Relaxed surfaces of MnFeAs (P-62m)

Miller indices refer to the conventional cell with roughly a = 6.2 Å, c = 3.6 Å. A slab's termination, or an adsorbate's site, needn't be the most stable one. Unless it was free, the lattice is the bulk crystal's, which may come from another functional.

A (11-21) slab (30 As, 30 Fe and 30 Mn atoms), relaxed in r2SCAN with the first 30 atoms held:
90
Lattice="9.7193 0 0 0 10.9724 0 0 0 25.0858" pbc="T T F"
Fe 1.574 0 10.78
As 3.999 0 10.775
Fe 6.433 5.486 10.78
As 8.859 5.486 10.775
As 7.378 1.802 11.917
As 2.518 3.685 11.917
As 2.518 7.288 11.917
As 7.378 9.171 11.917
Mn 0.315 2.227 12.19
Mn 5.174 3.259 12.19
Mn 5.174 7.714 12.19
Mn 0.315 8.745 12.19
Fe 2.96 1.391 12.449
Fe 7.82 4.095 12.449
Fe 7.82 6.877 12.449
Fe 2.96 9.581 12.449
Mn 5.609 0 12.713
Mn 0.749 5.486 12.713
As 1.123 0 13.164
Fe 8.417 0 13.169
Fe 3.558 5.486 13.169
As 5.983 5.486 13.164
As 4.502 1.802 14.306
As 9.361 3.685 14.306
As 9.361 7.288 14.306
As 4.502 9.171 14.306
Mn 7.158 2.227 14.578
Mn 2.299 3.259 14.578
Mn 2.299 7.714 14.578
Mn 7.158 8.745 14.578
As 6.372 0 7.163
As 3.023 1.957 7.173
As 7.882 3.529 7.173
As 1.512 5.486 7.163
As 7.882 7.443 7.173
As 3.023 9.015 7.173
Mn 5.528 2.364 7.479
Mn 0.669 3.122 7.479
Mn 0.669 7.85 7.479
Mn 5.528 8.609 7.479
Mn 1.299 0 7.933
Mn 6.159 5.486 7.933
Fe 8.109 1.274 8.185
Fe 3.249 4.212 8.185
Fe 3.249 6.76 8.185
Fe 8.109 9.699 8.185
Fe 4.178 0 8.312
Fe 9.038 5.486 8.312
As 0.356 1.803 9.612
As 5.215 3.683 9.612
As 5.215 7.29 9.612
As 0.356 9.169 9.612
Fe 6.022 1.248 9.808
Mn 3.058 2.123 9.81
Mn 7.917 3.363 9.81
Fe 1.162 4.238 9.808
Fe 1.162 6.735 9.808
Mn 7.917 7.61 9.81
Mn 3.058 8.849 9.81
Fe 6.022 9.724 9.808
Mn 8.447 0 10.432
Mn 3.588 5.486 10.432
Fe 0.156 1.392 14.899
Fe 5.016 4.095 14.899
Fe 5.016 6.878 14.899
Fe 0.156 9.581 14.899
Mn 2.637 0 15.139
Mn 7.497 5.486 15.139
As 7.951 0 15.471
As 3.092 5.486 15.471
Fe 5.427 0 15.753
Fe 0.568 5.486 15.753
As 1.67 1.902 16.948
As 6.53 3.584 16.948
As 6.53 7.388 16.948
As 1.67 9.07 16.948
Mn 4.318 2.177 16.97
Mn 9.178 3.309 16.97
Mn 9.178 7.663 16.97
Mn 4.318 8.795 16.97
Mn 9.715 0 17.217
Fe 6.95 1.255 17.214
Fe 2.09 4.231 17.214
Mn 4.855 5.486 17.217
Fe 2.09 6.741 17.214
Fe 6.95 9.718 17.214
Fe 2.983 0 17.64
Fe 7.843 5.486 17.64
As 5.227 0 18.351
As 0.367 5.486 18.351

A (10-11) slab (24 As, 24 Fe and 24 Mn atoms), relaxed in r2SCAN with the first 28 atoms held:
72
Lattice="7.2483 0 0 1.9281 11.4303 0 0 0 26.369" pbc="T T F"
Fe 7.593 4.71 10.994
Fe 4.933 10.425 10.994
As 2.412 1.296 11.294
As 7.001 7.011 11.294
As 6.095 3.016 11.833
Mn 5.01 5.337 11.83
As 3.435 8.731 11.833
Mn 2.35 11.052 11.83
As 2.412 4.755 12.304
As 7.001 10.47 12.304
Fe 3.806 2.79 12.605
Fe 8.395 8.506 12.605
Mn 1.005 2.652 13.08
Mn 5.593 8.367 13.08
Fe 5.665 1.141 13.289
Fe 3.005 6.856 13.289
Mn 3.082 0.163 13.656
Mn 7.67 5.878 13.656
Fe 5.665 3.812 14.069
Fe 3.005 9.527 14.069
As 0.484 0.399 14.369
As 5.073 6.114 14.369
As 4.167 2.118 14.907
Mn 3.082 4.439 14.905
As 1.506 7.833 14.907
Mn 7.67 10.155 14.905
As 7.733 3.858 15.378
As 5.073 9.573 15.378
As 7.103 4.245 7.313
As 4.443 9.96 7.313
Mn 6.417 1.874 7.785
Mn 3.757 7.589 7.785
As 3.943 2.059 8.231
Fe 1.608 2.885 8.232
As 8.531 7.774 8.231
Fe 6.197 8.6 8.232
Fe 1.723 5.35 8.466
Fe 6.312 11.065 8.466
Mn 2.017 0.378 8.922
Mn 6.605 6.093 8.922
As 4.131 5.572 9.162
As 8.719 11.287 9.162
Fe 5.712 3.687 9.483
Fe 3.052 9.402 9.483
Fe 7.603 2.133 10.142
Fe 4.942 7.848 10.142
Mn 2.882 3.578 10.187
Mn 7.47 9.294 10.187
Mn 4.962 1.116 10.606
Mn 2.301 6.831 10.606
Fe 1.865 1.794 15.872
Fe 6.453 7.509 15.872
Mn 6.298 1.78 16.142
Mn 3.637 7.495 16.142
Fe 3.792 0.277 16.414
Fe 1.131 5.992 16.414
Mn 5.876 4.975 16.816
Mn 3.216 10.69 16.816
Fe 3.859 2.863 17.176
Fe 8.447 8.579 17.176
As 3.271 5.124 17.491
As 7.859 10.839 17.491
Mn 1.246 3.519 17.834
Mn 5.834 9.234 17.834
Fe 7.359 1.145 18.28
Fe 4.699 6.86 18.28
As 2.391 1.198 18.355
As 6.979 6.914 18.355
As 6.03 3.109 18.583
As 3.37 8.824 18.583
Mn 4.734 1.048 18.818
Mn 2.074 6.763 18.818

A (20-21) slab (30 As, 30 Fe and 30 Mn atoms, net moment 0.2 μB), relaxed in r2SCAN with the first 28 atoms held:
90
Lattice="9.7193 0 0 -3.9677 11.9672 0 0 0 25.2299" pbc="T T F"
Mn 8.05 1.454 10.948
As 5.394 1.954 10.868
Mn 6.066 7.438 10.948
As 3.41 7.937 10.868
Fe 0.976 2.118 11.52
Fe -1.008 8.101 11.52
Mn 3.625 3.288 12.317
As 5.394 5.257 12.306
Mn 1.641 9.271 12.317
As 3.41 11.241 12.306
Fe 0.976 4.669 12.631
Fe -1.008 10.652 12.631
As -0.86 3.108 12.73
Fe 6.433 3.106 12.735
Mn -1.669 5.539 12.727
As -2.844 9.092 12.73
Fe 4.45 9.09 12.735
Mn -3.653 11.523 12.727
Mn 5.174 0.501 13.138
As 2.518 1 13.058
Mn 3.191 6.485 13.138
As 0.534 6.984 13.058
Fe 7.82 1.164 13.71
Fe 5.836 7.148 13.71
Mn 0.749 2.334 14.507
As 2.518 4.304 14.496
Mn -1.234 8.318 14.507
As 0.534 10.288 14.496
As 4.46 5.301 7.306
As 3.391 1.174 7.814
Fe 6.304 4.007 7.81
As 1.228 7.236 7.853
As 2.847 10.896 7.929
Mn -0.53 5.292 8.027
Mn -2.138 11.055 8.214
Mn 3.846 7.582 8.328
Fe 8.503 0.491 8.432
As 8.349 2.878 8.408
Fe 2.297 5.149 8.401
Fe 0.482 11.052 8.372
Mn 6.029 1.397 8.47
As 6.251 8.825 8.498
Fe 6.344 6.324 8.572
Mn 1.233 2.344 8.825
Mn -0.935 8.359 8.805
Fe 4.088 3.296 8.988
Fe 1.799 9.117 9.289
Mn 4.374 10.192 9.946
Fe 4.219 5.576 10.045
As 0.502 0.19 10.121
As -1.498 6.187 10.174
Mn 6.62 4.148 10.252
Fe 1.986 11.533 10.352
Mn 3.226 0.608 10.477
Fe -0.301 4.036 10.459
As 2.151 4.08 10.524
Mn 1.207 6.515 10.479
As -0.039 10.085 10.512
Fe -2.512 9.964 10.575
Fe 5.862 9.578 14.813
As 5.904 2.199 14.863
Fe 7.853 3.607 14.861
Mn 3.15 10.55 14.938
Mn 5.081 4.655 15.02
As 3.875 8.055 14.969
Fe 3.413 2.047 15.116
Mn 0.264 5.367 15.176
As 7.418 5.999 15.166
As 5.468 11.955 15.231
Fe 1.264 7.908 15.354
Mn -1.576 11.446 15.485
Fe 5 0.256 16.018
Fe 2.699 6.179 16.37
Mn 7.619 1.304 16.481
Mn 5.69 7.283 16.573
Fe 1.015 1.305 16.771
Fe -0.934 7.195 16.808
As -0.372 3.245 16.918
As -2.342 9.268 16.87
Fe 4.939 2.697 17.008
Fe 2.904 8.737 17.046
Mn 2.387 3.529 17.056
Mn 0.312 9.727 17.075
Mn 5.06 10.302 17.204
Mn 7.2 4.667 17.34
As 3.225 1.03 17.519
As 2.644 11.095 17.529
As 4.624 5.022 17.606
Fe 0.492 5.37 17.589
As 1.158 7.509 18.103

A (11-22) slab (24 As, 24 Fe and 24 Mn atoms, net moment 0.5 μB), relaxed in r2SCAN with the first 29 atoms held:
72
Lattice="7.2483 0 0 0 10.9724 0 0 0 27.4421" pbc="T T F"
Fe 0.345 4.095 11.317
Fe 0.345 6.877 11.317
Fe 1.146 0 11.8
Mn 5.01 3.259 11.944
Mn 5.01 7.714 11.944
Mn 5.593 0 12.295
As 2.412 3.685 12.562
As 6.095 5.486 12.597
As 2.412 7.288 12.562
Fe 3.005 1.391 12.919
Fe 3.005 9.581 12.919
Fe 3.806 5.486 13.401
Mn 0.422 2.227 13.546
Mn 0.422 8.745 13.546
Mn 1.005 5.486 13.896
As 1.506 0 14.198
As 5.073 1.802 14.163
As 5.073 9.171 14.163
Fe 5.665 4.095 14.52
Fe 5.665 6.877 14.52
Fe 6.466 0 15.003
Mn 3.082 3.259 15.147
Mn 3.082 7.714 15.147
Mn 3.665 0 15.498
As 0.484 3.685 15.765
As 4.167 5.486 15.8
As 0.484 7.288 15.765
Fe 1.077 1.391 16.122
Fe 1.077 9.581 16.122
As 5.177 0 7.526
Mn 3.88 2.11 7.51
Mn 3.88 8.862 7.51
As 1.435 1.91 7.633
As 1.435 9.062 7.633
Fe 2.165 4.094 8.467
Fe 2.165 6.878 8.467
Fe 2.819 0 8.628
Mn 6.846 3.12 8.93
Mn 6.846 7.852 8.93
Mn 0.06 0 8.986
As 0.432 5.486 9.093
As 4.36 3.707 9.327
As 4.36 7.265 9.327
Fe 4.932 1.287 9.744
Fe 4.932 9.686 9.744
Mn 2.299 2.168 10.306
Fe 5.661 5.486 10.265
Mn 2.299 8.805 10.306
Mn 2.713 5.486 10.662
As 3.403 0 11.035
As 6.977 1.764 11.027
As 6.977 9.208 11.027
Mn 5.741 2.322 16.817
Fe 1.879 5.486 16.777
Mn 5.741 8.65 16.817
Mn 6.28 5.486 17.143
As 6.75 0 17.278
As 3.16 1.834 17.493
As 3.16 9.139 17.493
Fe 3.808 4.129 17.787
Fe 3.808 6.843 17.787
Fe 4.578 0 18.177
Mn 1.195 3.317 18.3
Mn 1.195 7.656 18.3
Mn 1.706 0 18.486
Fe 6.574 1.233 19.237
As 5.958 3.511 19.213
As 5.958 7.461 19.213
Fe 6.574 9.74 19.237
As 2.348 5.486 19.329
Fe 0.074 5.486 19.402
Mn 4.706 5.486 19.827
